Relaxed structures from a DFT study of one He atom in amorphous ZrSiO4

They can include metastable forms, forms that only their symmetry keeps from distorting, and reference structures, such as a clean host or a free molecule. Many lattices were held, and may come from another functional. Learned potentials proposed many of the starting structures, and made any amorphous part.

A cell of the film (72 O, 18 Si and 18 Zr atoms), relaxed in r2SCAN+rVV10:
108
Lattice="11.0825 0.2648 -0.0684 0.2659 10.9718 -0.0419 -0.0773 -0.031 11.6373" pbc="T T T"
Zr 0.284 10.797 0.001
O 0.744 8.161 0.379
O 9.77 4.076 0.715
O 4.643 3.514 0.77
O 1.264 5.106 0.866
Si 6.354 6.316 0.95
O 6.319 7.997 1.145
O 2.225 10.072 1.17
O 9.875 10.724 1.297
O 4.3 0.51 1.44
O 0.635 1.6 1.369
O 7.759 5.705 1.379
Zr 3.212 4.686 1.537
O 2.91 7.396 1.481
O 7.47 3.075 1.628
Si 1.745 8.527 1.585
Zr 5.779 1.999 1.662
Si 8.521 4.295 1.72
O 5.141 5.885 1.983
Si 3.416 10.716 2.132
O 2.361 3.177 2.514
Si 8.941 11.072 2.539
O 7.038 0.266 2.558
Si 1.39 1.938 2.808
O 0.964 8.757 2.953
O 3.737 9.35 3.013
O 9.103 4.572 3.228
Zr 4.348 7.383 3.158
O 2.336 0.643 3.289
O 9.232 1.436 3.296
O 5.155 2.623 3.408
O 3.006 5.709 3.442
O 9.827 7.176 3.719
O 8.967 9.832 3.682
O 0.547 4.877 3.756
Si 10.085 5.594 3.996
O 0.415 2.135 4.08
O 6.059 8.179 4.234
O 5.14 10.887 4.291
Zr 10.778 8.827 4.354
Si 1.771 5.6 4.515
Zr 6.984 10.152 4.457
Si 10.171 1.653 4.585
O 1.055 7.011 5.01
O 3.647 7.669 5.072
O 10.851 11.134 5.116
Zr 4.901 1.813 5.165
Zr 3.525 9.824 5.161
O 6.863 1.016 5.503
O 9.974 5.387 5.61
O 5.191 5.446 5.679
O 1.658 9.329 5.743
O 9.412 2.424 5.759
O 3.104 2.832 5.955
O 2.351 5.25 5.988
Zr 5.626 7.272 6.147
O 8.112 7.061 6.446
O 10.094 8.919 6.426
O 7.379 9.433 6.444
O 3.582 0.528 6.453
O 7.646 4.506 6.497
O 4.766 9.156 6.592
O 5.605 2.938 6.712
Si 8.795 5.567 6.669
Zr 7.687 2.554 6.775
Zr 2.04 7.335 6.803
Zr 4.095 4.441 6.983
Si 8.619 8.547 6.991
Zr 0.352 10.509 7.135
Si 2.716 1.74 7.156
O 1.224 1.153 7.316
O 3.723 6.61 7.65
O 0.778 6.363 8.017
O 6.02 7.465 8.145
O 9.403 5.559 8.175
O 1.53 9.027 8.16
O 9.698 0.492 8.253
Zr 5.671 9.516 8.375
O 3.303 2.504 8.464
O 8.517 2.731 8.588
O 8.623 8.629 8.599
O 6.407 0.189 8.911
Si 10.724 6.05 8.903
O 4.744 4.645 8.965
O 3.868 10.016 8.968
Si 9.258 1.561 9.412
Si 2.485 9.362 9.464
Zr 4.648 6.618 9.673
O 0.36 4.789 10.037
O 10.407 7.282 9.981
O 2.808 7.848 10.086
Si 9.369 8.576 10.053
O 5.592 8.532 10.302
O 1.679 10.42 10.336
Si 6.639 0.684 10.432
O 10.564 1.871 10.406
Zr 4.039 3.24 10.352
O 10.172 9.904 10.352
O 8.187 1.112 10.556
O 5.597 1.845 10.859
O 3.277 5.453 10.993
O 2.277 2.935 11.142
O 5.939 5.964 11.06
Zr 1.441 6.46 11.102
O 8.179 8.278 11.104
Si 6.692 8.838 11.457
O 6.737 10.458 11.512
Zr 0.337 3.265 11.591

A cell of the film with one added He (1 He, 72 O, 18 Si and 18 Zr atoms), relaxed in r2SCAN+rVV10:
109
Lattice="11.0825 0.2648 -0.0684 0.2659 10.9718 -0.0419 -0.0773 -0.031 11.6373" pbc="T T T"
Zr 0.284 10.799 0
O 0.734 8.192 0.38
O 9.769 4.084 0.717
O 4.662 3.517 0.773
O 1.253 5.117 0.879
Si 6.349 6.311 0.939
O 6.318 7.992 1.137
O 2.225 10.092 1.167
O 9.874 10.73 1.294
O 4.303 0.517 1.438
O 0.633 1.61 1.373
O 7.749 5.698 1.377
Zr 3.209 4.672 1.527
O 2.896 7.414 1.471
O 7.479 3.067 1.633
Si 1.739 8.552 1.585
Zr 5.784 2.001 1.667
Si 8.519 4.295 1.723
O 5.13 5.886 1.966
Si 3.419 10.726 2.132
O 2.365 3.177 2.53
Si 8.942 11.073 2.539
O 7.039 0.265 2.559
Si 1.389 1.94 2.814
O 0.963 8.784 2.956
O 3.737 9.355 3.005
Zr 4.344 7.387 3.142
O 9.097 4.575 3.232
O 2.338 0.647 3.294
O 9.233 1.434 3.3
O 5.157 2.621 3.416
O 2.999 5.716 3.42
O 9.828 7.178 3.711
O 8.967 9.831 3.679
O 0.541 4.871 3.756
Si 10.082 5.597 3.996
O 0.416 2.131 4.087
O 6.06 8.179 4.225
O 5.141 10.886 4.286
Zr 10.777 8.827 4.352
Si 1.771 5.6 4.5
Zr 6.982 10.15 4.452
Si 10.172 1.649 4.59
O 1.056 7.01 4.997
O 3.649 7.664 5.057
O 10.85 11.13 5.122
Zr 4.906 1.808 5.172
Zr 3.526 9.819 5.155
O 6.862 1.015 5.506
O 9.967 5.397 5.61
O 5.194 5.44 5.676
O 1.661 9.322 5.743
O 9.413 2.424 5.763
O 3.103 2.816 6.006
O 2.362 5.248 5.967
Zr 5.627 7.27 6.14
O 8.102 7.062 6.444
O 10.087 8.915 6.422
O 7.371 9.433 6.443
O 3.614 0.511 6.46
O 7.649 4.505 6.508
O 4.76 9.142 6.587
O 5.609 2.939 6.72
Si 8.793 5.572 6.675
Zr 7.691 2.553 6.781
Zr 2.041 7.329 6.792
Zr 4.1 4.443 6.978
Si 8.612 8.546 6.989
Zr 0.346 10.493 7.141
Si 2.744 1.7 7.193
O 1.258 1.097 7.341
He 0.406 3.582 7.372
O 3.724 6.606 7.644
O 0.775 6.356 7.994
O 6.015 7.464 8.14
O 9.695 0.503 8.248
O 9.402 5.577 8.181
O 1.52 9.01 8.16
Zr 5.669 9.516 8.368
O 3.322 2.43 8.521
O 8.523 2.744 8.592
O 8.623 8.631 8.596
O 6.408 0.184 8.915
Si 10.732 6.061 8.903
O 4.719 4.639 8.967
O 3.861 10.008 8.955
Si 9.262 1.57 9.412
Si 2.479 9.359 9.457
Zr 4.638 6.62 9.671
O 0.369 4.805 10.042
O 10.424 7.3 9.974
Si 9.371 8.582 10.049
O 2.806 7.849 10.086
O 5.592 8.535 10.296
O 10.162 9.918 10.346
O 1.675 10.42 10.327
Si 6.646 0.68 10.435
O 10.57 1.88 10.404
Zr 4.047 3.228 10.36
O 8.191 1.119 10.555
O 5.604 1.837 10.868
O 3.276 5.471 11.008
O 5.942 5.962 11.046
Zr 1.442 6.476 11.125
O 8.183 8.269 11.098
O 2.29 2.969 11.191
Si 6.696 8.832 11.45
O 6.75 10.452 11.512
Zr 0.334 3.277 11.594

A cell of the film with one added He (1 He, 72 O, 18 Si and 18 Zr atoms), relaxed in r2SCAN+rVV10:
109
Lattice="11.0825 0.2648 -0.0684 0.2659 10.9718 -0.0419 -0.0773 -0.031 11.6373" pbc="T T T"
Zr 0.284 10.793 0.004
O 0.747 8.157 0.378
O 9.783 4.067 0.742
O 4.64 3.521 0.77
O 1.263 5.107 0.863
Si 6.353 6.322 0.961
O 6.324 8.003 1.152
O 2.231 10.066 1.167
O 9.872 10.722 1.297
O 4.303 0.508 1.44
O 0.639 1.591 1.367
O 7.76 5.701 1.368
Zr 3.209 4.692 1.539
O 2.914 7.39 1.484
O 7.468 3.076 1.63
Si 1.75 8.522 1.583
Zr 5.776 2.003 1.661
Si 8.521 4.294 1.727
O 5.146 5.886 1.997
Si 3.42 10.713 2.131
O 2.358 3.177 2.507
Si 8.938 11.073 2.538
O 7.036 0.268 2.558
Si 1.393 1.935 2.804
O 0.967 8.757 2.951
O 3.74 9.348 3.015
O 9.089 4.579 3.239
Zr 4.347 7.381 3.167
O 2.339 0.642 3.287
O 9.233 1.437 3.291
O 5.151 2.625 3.406
O 3.004 5.706 3.446
O 9.828 7.181 3.711
O 8.965 9.834 3.682
O 0.543 4.877 3.753
Si 10.083 5.6 3.993
O 0.419 2.133 4.075
O 6.058 8.18 4.239
Zr 10.779 8.83 4.349
O 5.14 10.889 4.29
Si 1.766 5.598 4.516
Zr 6.983 10.153 4.457
Si 10.174 1.653 4.579
O 1.052 7.011 5.01
O 3.645 7.669 5.078
O 10.853 11.133 5.111
Zr 4.899 1.814 5.162
Zr 3.528 9.825 5.162
O 6.863 1.02 5.496
O 9.976 5.398 5.607
O 5.188 5.448 5.679
O 1.66 9.329 5.742
O 9.416 2.426 5.752
O 3.103 2.832 5.953
O 2.346 5.248 5.99
Zr 5.626 7.272 6.153
O 8.107 7.067 6.443
O 10.096 8.917 6.422
O 7.382 9.442 6.444
O 3.583 0.529 6.454
O 7.646 4.512 6.49
O 4.771 9.159 6.592
O 5.605 2.941 6.708
Si 8.794 5.574 6.662
Zr 7.688 2.558 6.76
Zr 2.038 7.333 6.803
Zr 4.095 4.441 6.984
Si 8.62 8.552 6.989
Zr 0.357 10.508 7.13
Si 2.716 1.741 7.155
O 1.225 1.154 7.317
O 3.724 6.614 7.647
O 0.788 6.357 8.029
O 9.405 5.565 8.165
O 6.02 7.468 8.15
O 1.527 9.024 8.159
O 9.706 0.475 8.257
Zr 5.669 9.52 8.378
O 3.305 2.507 8.462
O 8.529 2.715 8.565
O 8.625 8.63 8.596
O 6.402 0.193 8.913
Si 10.722 6.047 8.903
O 4.746 4.649 8.966
O 3.863 10.016 8.965
Si 9.263 1.553 9.405
Si 2.482 9.361 9.463
Zr 4.641 6.623 9.675
O 0.346 4.781 10.04
O 10.403 7.279 9.98
O 2.806 7.848 10.088
Si 9.366 8.573 10.052
He 7.985 4.641 10.299
O 5.586 8.54 10.306
O 1.676 10.419 10.334
Si 6.639 0.688 10.433
O 10.564 1.867 10.404
Zr 4.037 3.244 10.353
O 10.167 9.901 10.358
O 8.186 1.119 10.55
O 5.597 1.847 10.863
O 3.268 5.448 10.985
O 2.276 2.93 11.139
O 5.912 5.98 11.076
Zr 1.435 6.455 11.095
O 8.173 8.271 11.099
Si 6.691 8.839 11.459
O 6.744 10.46 11.512
Zr 0.337 3.259 11.593

A cell of the film with one added He (1 He, 72 O, 18 Si and 18 Zr atoms), relaxed in r2SCAN+rVV10:
109
Lattice="11.0825 0.2648 -0.0684 0.2659 10.9718 -0.0419 -0.0773 -0.031 11.6373" pbc="T T T"
Zr 0.281 10.782 0.002
O 0.682 8.325 0.443
O 9.762 4.094 0.694
O 4.715 3.525 0.772
O 1.203 5.112 0.948
Si 6.31 6.258 0.881
He 9.85 6.991 1.097
O 6.304 7.934 1.06
O 2.24 10.165 1.161
O 9.842 10.79 1.269
O 4.287 0.595 1.429
O 0.625 1.639 1.391
O 7.696 5.64 1.358
Zr 3.202 4.623 1.504
O 2.815 7.468 1.499
Si 1.726 8.656 1.629
Zr 5.78 2.041 1.743
O 7.517 3.024 1.653
Si 8.521 4.276 1.717
O 5.086 5.885 1.92
Si 3.433 10.784 2.143
Si 8.919 11.107 2.523
O 7.019 0.315 2.562
O 2.38 3.173 2.595
Si 1.375 1.951 2.838
O 0.962 8.931 3.001
O 3.746 9.384 2.973
Zr 4.348 7.408 3.101
O 9.117 4.564 3.219
O 2.319 0.657 3.315
O 9.222 1.436 3.33
O 3.027 5.743 3.391
O 5.157 2.721 3.481
O 8.937 9.839 3.623
O 0.568 4.907 3.744
O 9.793 7.139 3.752
Si 10.102 5.56 4.013
O 6.144 8.209 4.023
O 0.399 2.139 4.113
O 5.104 11.018 4.181
Zr 10.693 8.829 4.288
Zr 6.928 10.204 4.434
Si 1.796 5.668 4.457
Si 10.173 1.621 4.612
O 1.111 7.1 4.916
O 3.783 7.736 5.073
Zr 3.595 9.842 5.126
O 10.869 11.089 5.108
Zr 4.868 1.875 5.226
O 6.788 1.036 5.561
O 10.038 5.317 5.626
O 5.256 5.584 5.705
O 9.408 2.356 5.807
O 2.393 5.318 5.919
O 1.833 9.384 5.928
Zr 5.94 7.372 5.968
O 7.654 9.378 6.224
O 3.096 2.881 6.28
O 5.199 9.359 6.285
O 8.222 7.004 6.44
O 10.277 8.82 6.373
O 3.614 0.531 6.454
O 7.688 4.488 6.477
O 5.608 3.028 6.74
Si 8.873 5.495 6.704
Zr 7.669 2.546 6.8
Zr 1.952 7.352 6.81
Si 8.788 8.497 6.917
Zr 4.116 4.599 6.967
Zr 0.361 10.499 7.144
Si 2.771 1.64 7.334
O 1.254 1.103 7.409
O 3.518 6.586 7.817
O 0.652 6.302 7.882
O 5.928 7.515 7.986
O 9.69 0.487 8.249
O 9.403 5.48 8.239
O 1.232 8.915 8.272
Zr 5.544 9.501 8.289
O 8.753 8.602 8.509
O 8.471 2.706 8.622
O 3.657 9.764 8.658
O 3.382 2.039 8.774
Si 10.743 6.026 8.922
O 6.609 11.052 8.917
O 4.555 4.572 9.007
Si 9.247 1.537 9.419
Si 2.317 9.303 9.438
Zr 4.468 6.601 9.731
O 10.447 7.273 10.004
Si 9.39 8.564 10.006
O 0.426 4.808 10.058
O 2.678 7.866 10.166
O 5.494 8.511 10.241
O 1.698 10.479 10.306
O 10.551 1.878 10.411
Zr 4.077 3.087 10.376
O 10.162 9.897 10.355
Si 6.642 0.598 10.465
O 8.187 1.031 10.544
O 5.646 1.785 10.914
O 5.909 5.92 10.982
O 8.129 8.224 10.957
O 3.225 5.596 11.115
O 2.335 3.059 11.325
Zr 1.371 6.528 11.263
Si 6.649 8.765 11.368
O 6.727 10.371 11.527
Zr 0.33 3.276 11.599

A cell of the film with one added He (1 He, 72 O, 18 Si and 18 Zr atoms), relaxed in r2SCAN+rVV10:
109
Lattice="11.0825 0.2648 -0.0684 0.2659 10.9718 -0.0419 -0.0773 -0.031 11.6373" pbc="T T T"
Zr 0.28 10.797 0.002
O 0.737 8.16 0.382
O 9.752 4.075 0.656
O 4.644 3.515 0.774
O 1.26 5.102 0.865
Si 6.355 6.318 0.946
O 6.323 7.999 1.148
O 2.22 10.073 1.169
O 9.871 10.719 1.296
O 4.297 0.51 1.437
O 0.627 1.606 1.369
O 7.756 5.702 1.38
Zr 3.21 4.686 1.539
O 2.9 7.397 1.486
O 7.473 3.071 1.622
Si 1.738 8.531 1.587
Zr 5.78 1.995 1.662
Si 8.529 4.29 1.691
O 5.133 5.894 1.969
Si 3.412 10.719 2.13
O 2.36 3.176 2.514
Si 8.939 11.066 2.541
O 7.036 0.262 2.562
Si 1.385 1.941 2.808
O 0.96 8.767 2.957
O 3.735 9.354 3.011
O 9.162 4.556 3.179
Zr 4.349 7.39 3.154
O 2.33 0.645 3.287
O 9.23 1.431 3.295
O 5.15 2.612 3.408
O 3.021 5.708 3.448
O 9.839 7.168 3.712
O 8.965 9.827 3.684
O 0.571 4.874 3.762
He 6.754 4.894 3.86
Si 10.104 5.585 3.979
O 0.411 2.135 4.08
O 6.058 8.18 4.234
O 5.137 10.886 4.294
Zr 10.776 8.822 4.355
Si 1.786 5.605 4.522
Zr 6.981 10.152 4.46
Si 10.167 1.653 4.585
O 1.06 7.013 5.013
O 3.648 7.672 5.071
O 10.848 11.135 5.118
Zr 4.896 1.812 5.169
Zr 3.522 9.825 5.16
O 6.859 1.013 5.507
O 9.962 5.371 5.59
O 5.186 5.45 5.708
O 1.655 9.332 5.744
O 9.402 2.425 5.756
O 3.099 2.833 5.96
O 2.356 5.255 5.997
Zr 5.622 7.278 6.154
O 8.114 7.056 6.444
O 10.092 8.918 6.426
O 7.375 9.427 6.445
O 3.576 0.529 6.454
O 7.643 4.501 6.509
O 4.759 9.159 6.598
O 5.602 2.936 6.716
Si 8.797 5.561 6.662
Zr 7.683 2.549 6.783
Zr 2.042 7.341 6.807
Zr 4.09 4.44 6.997
Si 8.618 8.542 6.991
Zr 0.349 10.511 7.136
Si 2.712 1.741 7.16
O 1.22 1.156 7.324
O 3.719 6.617 7.663
O 0.777 6.373 8.015
O 6.019 7.472 8.149
O 9.69 0.491 8.249
O 9.414 5.554 8.164
O 1.531 9.033 8.162
Zr 5.669 9.521 8.378
O 3.305 2.503 8.467
O 8.517 2.732 8.593
O 8.625 8.623 8.598
O 6.413 0.189 8.916
Si 10.729 6.05 8.9
O 4.743 4.648 8.974
O 3.867 10.022 8.973
Si 9.259 1.56 9.411
Si 2.484 9.366 9.468
Zr 4.645 6.623 9.678
O 0.373 4.79 10.028
O 10.405 7.276 9.984
O 2.806 7.853 10.093
Si 9.37 8.573 10.053
O 5.59 8.539 10.306
O 10.174 9.901 10.348
O 1.678 10.424 10.339
Si 6.645 0.685 10.438
O 10.571 1.865 10.398
Zr 4.044 3.24 10.357
O 8.193 1.111 10.561
O 5.603 1.845 10.863
O 3.276 5.457 10.998
O 2.281 2.932 11.139
O 5.946 5.969 11.054
Zr 1.439 6.461 11.105
O 8.179 8.279 11.104
Si 6.694 8.84 11.46
O 6.741 10.461 11.518
Zr 0.339 3.263 11.578

A cell of the film with one added He (1 He, 72 O, 18 Si and 18 Zr atoms), relaxed in r2SCAN+rVV10:
109
Lattice="11.0825 0.2648 -0.0684 0.2659 10.9718 -0.0419 -0.0773 -0.031 11.6373" pbc="T T T"
Zr 0.273 10.797 0.019
O 0.736 8.163 0.391
O 9.757 4.069 0.745
O 4.628 3.521 0.795
O 1.243 5.115 0.878
Si 6.342 6.319 0.968
O 6.309 8 1.162
O 2.217 10.07 1.186
O 9.859 10.721 1.309
O 0.621 1.596 1.383
O 7.748 5.706 1.393
O 4.291 0.507 1.459
O 2.9 7.394 1.499
Zr 3.19 4.692 1.553
Si 1.737 8.526 1.599
Zr 5.763 2.003 1.682
O 7.453 3.078 1.657
Si 8.505 4.296 1.745
O 5.132 5.887 2.002
Si 3.406 10.715 2.151
O 2.34 3.181 2.527
O 7.026 0.266 2.577
Si 8.929 11.069 2.554
Si 1.376 1.937 2.822
O 0.953 8.757 2.966
O 3.725 9.35 3.033
Zr 4.337 7.383 3.176
O 2.325 0.645 3.304
O 9.225 1.432 3.309
O 9.084 4.577 3.253
O 5.131 2.62 3.428
O 2.99 5.707 3.458
O 9.818 7.18 3.725
O 8.957 9.832 3.698
O 0.53 4.873 3.777
Si 10.071 5.6 4.013
O 0.405 2.132 4.095
O 6.048 8.179 4.253
O 5.128 10.885 4.309
Zr 10.769 8.827 4.366
Si 1.757 5.596 4.532
Zr 6.972 10.154 4.472
Si 10.161 1.651 4.6
O 1.041 7.007 5.027
O 3.635 7.663 5.088
O 10.841 11.134 5.137
Zr 4.893 1.81 5.186
Zr 3.515 9.817 5.183
O 6.856 1.021 5.515
O 9.955 5.407 5.629
O 5.175 5.44 5.699
O 9.402 2.429 5.77
O 1.647 9.322 5.762
O 3.091 2.816 5.996
O 2.338 5.242 6.003
Zr 5.614 7.266 6.164
O 10.076 8.915 6.439
O 3.599 0.515 6.481
O 7.632 4.51 6.507
O 8.08 7.073 6.452
O 7.362 9.449 6.466
O 4.752 9.142 6.611
O 5.598 2.937 6.734
Si 8.77 5.582 6.681
Zr 7.681 2.559 6.791
Zr 2.023 7.323 6.824
Zr 4.085 4.434 7.005
Si 8.599 8.554 7.006
Si 2.726 1.714 7.195
Zr 0.337 10.496 7.155
O 1.243 1.106 7.354
He 0.269 3.54 7.448
O 3.706 6.603 7.67
O 0.764 6.351 8.04
O 9.365 5.592 8.191
O 6.004 7.463 8.164
O 1.509 9.012 8.182
O 9.681 0.501 8.261
Zr 5.659 9.519 8.391
O 3.305 2.477 8.505
O 8.522 2.748 8.599
O 8.607 8.632 8.614
O 6.386 0.197 8.933
Si 10.697 6.054 8.921
O 4.729 4.643 8.986
O 3.85 10.01 8.976
Si 9.249 1.568 9.423
Si 2.47 9.358 9.479
Zr 4.634 6.621 9.689
O 10.395 7.29 9.996
O 0.322 4.785 10.054
O 2.798 7.847 10.106
Si 9.355 8.582 10.068
O 5.581 8.539 10.318
O 10.555 1.87 10.419
Zr 4.027 3.243 10.38
O 10.156 9.912 10.363
O 1.666 10.417 10.351
Si 6.627 0.69 10.453
O 8.174 1.125 10.566
O 5.587 1.849 10.891
O 3.259 5.454 11.008
O 5.923 5.967 11.078
Zr 1.422 6.46 11.108
O 8.168 8.278 11.12
O 2.261 2.946 11.169
Si 6.682 8.841 11.474
O 6.735 10.461 11.53
Zr 0.318 3.267 11.605

A cell of the film with one added He (1 He, 72 O, 18 Si and 18 Zr atoms), relaxed in r2SCAN+rVV10:
109
Lattice="11.0825 0.2648 -0.0684 0.2659 10.9718 -0.0419 -0.0773 -0.031 11.6373" pbc="T T T"
Zr 0.303 10.785 -0.004
O 0.788 8.113 0.358
O 9.802 4.047 0.746
O 4.636 3.516 0.764
O 1.29 5.103 0.832
Si 6.375 6.319 0.96
O 6.342 8 1.15
O 2.25 10.039 1.163
O 9.891 10.708 1.29
O 4.318 0.494 1.432
O 0.656 1.569 1.356
O 7.787 5.7 1.356
Zr 3.222 4.706 1.538
O 2.961 7.369 1.486
Zr 5.785 1.998 1.647
O 7.474 3.077 1.625
Si 1.781 8.488 1.567
Si 8.536 4.287 1.722
O 5.176 5.876 2.003
Si 3.436 10.697 2.124
O 2.36 3.177 2.478
Si 8.956 11.066 2.529
O 7.054 0.263 2.551
Si 1.411 1.926 2.79
O 0.99 8.715 2.932
O 3.759 9.339 3.017
O 9.102 4.577 3.235
Zr 4.371 7.372 3.171
O 2.357 0.635 3.274
O 9.254 1.433 3.278
O 5.158 2.619 3.393
O 3.022 5.697 3.452
O 0.561 4.877 3.741
O 9.845 7.18 3.701
O 8.986 9.83 3.676
Si 10.1 5.6 3.98
O 0.438 2.129 4.062
O 6.077 8.174 4.242
Zr 10.804 8.827 4.336
O 5.16 10.882 4.287
Si 1.78 5.591 4.518
Zr 7.005 10.148 4.453
Si 10.195 1.647 4.567
O 1.064 7.002 5.017
O 3.66 7.661 5.081
O 10.875 11.126 5.097
Zr 4.916 1.809 5.151
Zr 3.551 9.816 5.16
O 6.885 1.019 5.483
O 9.996 5.399 5.595
O 9.438 2.418 5.742
O 5.2 5.438 5.667
O 1.678 9.321 5.731
O 3.12 2.826 5.928
O 2.353 5.239 5.995
Zr 5.638 7.258 6.152
O 3.598 0.526 6.446
O 8.12 7.067 6.428
O 10.12 8.906 6.416
O 7.409 9.448 6.44
O 7.662 4.508 6.467
Si 8.806 5.573 6.64
O 4.795 9.154 6.59
Zr 7.707 2.554 6.747
O 5.622 2.934 6.697
Zr 2.055 7.325 6.804
Zr 4.11 4.429 6.978
Si 8.641 8.549 6.98
Si 2.73 1.743 7.136
Zr 0.38 10.501 7.119
O 1.24 1.154 7.303
O 3.749 6.61 7.634
O 9.418 5.561 8.141
O 0.832 6.348 8.077
O 6.043 7.46 8.146
O 1.556 9.022 8.151
O 9.73 0.459 8.253
O 3.319 2.526 8.432
Zr 5.693 9.516 8.373
O 8.55 2.701 8.552
O 8.643 8.622 8.589
O 6.416 0.195 8.906
Si 10.726 6.027 8.899
O 4.777 4.644 8.95
O 3.888 10.017 8.96
Si 9.281 1.54 9.396
Si 2.51 9.356 9.458
Zr 4.671 6.615 9.663
O 0.331 4.746 10.031
O 10.399 7.254 9.979
Si 9.379 8.56 10.047
O 2.837 7.84 10.075
Zr 4.045 3.246 10.343
He 8.027 4.64 10.292
O 5.606 8.535 10.3
O 1.7 10.407 10.333
Si 6.653 0.688 10.427
O 10.58 1.852 10.399
O 10.194 9.879 10.356
O 8.204 1.109 10.541
O 5.615 1.85 10.859
O 3.284 5.426 10.953
Zr 1.451 6.432 11.04
O 2.28 2.898 11.095
O 5.926 5.973 11.077
O 8.186 8.27 11.095
Si 6.705 8.838 11.456
O 6.757 10.46 11.506
Zr 0.355 3.242 11.589

A cell of the film with one added He (1 He, 72 O, 18 Si and 18 Zr atoms), relaxed in r2SCAN+rVV10:
109
Lattice="11.027 0.1144 0.3811 0.112 11.259 0.0168 0.3667 0.0094 11.611" pbc="T T T"
Zr 6.853 9.539 0.313
Zr 1.81 8.164 0.525
O 3.096 1.888 0.81
Si 8.861 4.542 0.772
Zr 9.827 7.771 0.807
O 6.305 1.728 0.927
Zr 10.134 1.744 1.036
O 2.21 4.194 0.993
O 3.675 7.165 1.073
O 4.959 9.996 1.116
O 7.436 4.88 1.446
Zr 3.41 11.059 1.424
O 0.635 6.536 1.48
O 7.923 8.37 1.562
O 0.124 0.279 1.825
O 10.062 3.917 1.768
O 11.104 9.068 1.963
O 7.192 10.709 2.086
Si 7.03 1.057 2.179
O 2.668 9.383 2.215
Zr 0.595 4.823 2.375
O 8.571 1.561 2.494
O 5.141 4.309 2.476
Zr 3.471 3.271 2.587
Si 6.419 5.311 2.635
O 5.902 6.852 2.685
Zr 4.328 8.18 2.81
O 4.058 1.13 2.914
Si 10.966 10.261 3.034
O 1.357 2.837 3.067
O 2.5 5.043 3.43
O 9.385 10.223 3.481
O 8.939 7.303 3.613
Zr 7.644 8.943 3.618
O 6.49 1.416 3.722
O 5.479 9.408 3.854
O 7.369 5.107 3.978
O 0.733 9.952 4.071
Si 4.931 1.388 4.269
O 10.127 5.058 4.315
O 3.288 7.44 4.279
Si 8.705 5.939 4.427
Zr 8.72 0.71 4.534
Si 0.905 2.179 4.51
O 10.484 1.607 4.673
O 4.417 2.883 4.655
Si 2.774 5.987 4.734
O 2.145 1.223 4.925
O 7.449 10.487 5.194
O 1.276 6.147 5.403
O 6.962 8.003 5.366
O 4.706 0.391 5.49
O 0.78 3.342 5.642
O 3.856 5.333 5.716
Zr 5.677 9.635 5.955
Si 11.293 10.031 6.025
O 8.693 6.061 6.063
O 9.795 10.636 6.074
O 0.279 8.412 6.224
O 8.166 1.47 6.289
Zr 10.439 4.823 6.517
Zr 2.788 0.358 6.585
Zr 4.659 3.813 6.644
O 1.132 10.852 6.614
O 3.707 9.788 6.686
Si 0.98 7.073 6.777
O 6.573 3.389 6.854
Zr 7.382 7.276 7.285
Si 7.917 2.663 7.366
O 9.175 3.652 7.449
O 5.486 8.099 7.44
O 3.565 2.236 7.536
O 2.378 7.21 7.507
Zr 8.442 10.873 7.59
O 6.323 10.911 7.708
O 10.935 6.197 7.858
O 8.218 8.905 7.855
O 4.759 4.672 8.411
Zr 3.636 8.47 8.396
O 7.875 1.674 8.677
O 6.992 6.001 8.78
O 1.991 9.546 8.906
O 9.824 10.909 8.974
Si 3.613 1.937 9.149
O 2.484 0.748 9.184
Si 5.767 11.037 9.244
O 5.073 1.319 9.529
Si 5.934 5.007 9.49
O 4.619 9.994 9.463
He 1.238 5.088 9.793
Si 1.971 10.682 9.996
O 3.22 3.148 10.12
O 6.651 3.673 10.05
O 7.013 11.006 10.316
O 3.575 7.668 10.361
Si 9.977 10.755 10.541
O 0.477 11.036 10.557
Zr 7.485 2.053 10.681
O 5.23 5.631 10.82
O 0.733 7.975 10.866
Si 4.843 7.123 11.242
O 6.18 8.027 11.199
O 9.338 9.394 11.157
O 9.155 0.723 11.391
O 1.052 2.377 11.354
O 2.702 10.314 11.412
O 9.061 3.201 11.47
Si 2.527 2.943 11.578
O 9.76 5.939 11.785
